Crystal record: La2YIn3Se6 (C2/m)

This crystal was modelled from YInSe2 (R-3m; itself a constructed crystal) by replacing 66.7% of the Y by La in an ordered pattern.

We optimised the atoms and lattice with plane-wave r2SCAN in VASP, keeping the symmetry. For comparison we relaxed it with the hybrid HSE06 (VASP) and PBEsol (VASP).

Computing times, on virtual CPUs of a shared Intel Xeon server
Method | k-points | One run
r2SCAN (VASP) | 5×5×4 | 4.6 min on 6 CPUs
PBEsol (VASP) | 5×5×4 | 3.2 min on 4 CPUs
HSE06 (VASP) | 2×2×2 | 4.1 min on 16 CPUs
One run is the wall time to compute the 12-atom cell from scratch, at fixed geometry with those k-points, plus any analysis of its bands, orbitals and charges, which differs between methods. Semilocal runs correct the energies, forces and stresses of HSE06 (VASP) for a coarse k-mesh, and a single run's time leaves them out.

The HSE06 k-mesh is coarse, which can put its gap about 0.05 eV off.

The crystal is monoclinic (C2/m). Its primitive cell in extended XYZ format, in Å:
12
Lattice="-6.4572 -3.7235 -0.002 -6.4612 3.7304 -0.004 2.15 -1.2413 -7.6732" pbc="T T T"
Se -10.683 -1.187 -1.628
Se -2.155 -1.337 -1.624
Se -6.539 -1.192 -1.661
Se -4.391 -0.045 -6.053
Se -8.535 -0.04 -6.02
Se -6.458 -3.626 -6.053
La -6.462 3.729 -0.004
La -4.305 0.004 -0.002
Y -8.612 0.005 -0.004
In -8.609 -2.473 -3.841
In -6.465 1.241 -3.841
In -4.307 -2.481 -3.839

At 0 K, the machine-learned potential PET-OMAD-S finds no imaginary vibration at the zone centre. Its r2SCAN energy of mixing from YInSe2 and LaInSe2 in the R-3m structure is +4 meV/atom.

Property | r2SCAN | HSE06 | PBEsol
Band gap (eV) | 1.23 | 1.50 | 0.68
Formation energy (eV/atom) | −1.542 | −1.509 | −1.296
Volume per atom (Å³) | 30.79 | 30.82 | 29.22
Bulk modulus (GPa) | 38 | n/a | 39
Harmonic-mean electron mass (m_e) | 0.738 | n/a | n/a

In r2SCAN the gap is indirect; the valence edge is mainly Se p and In s.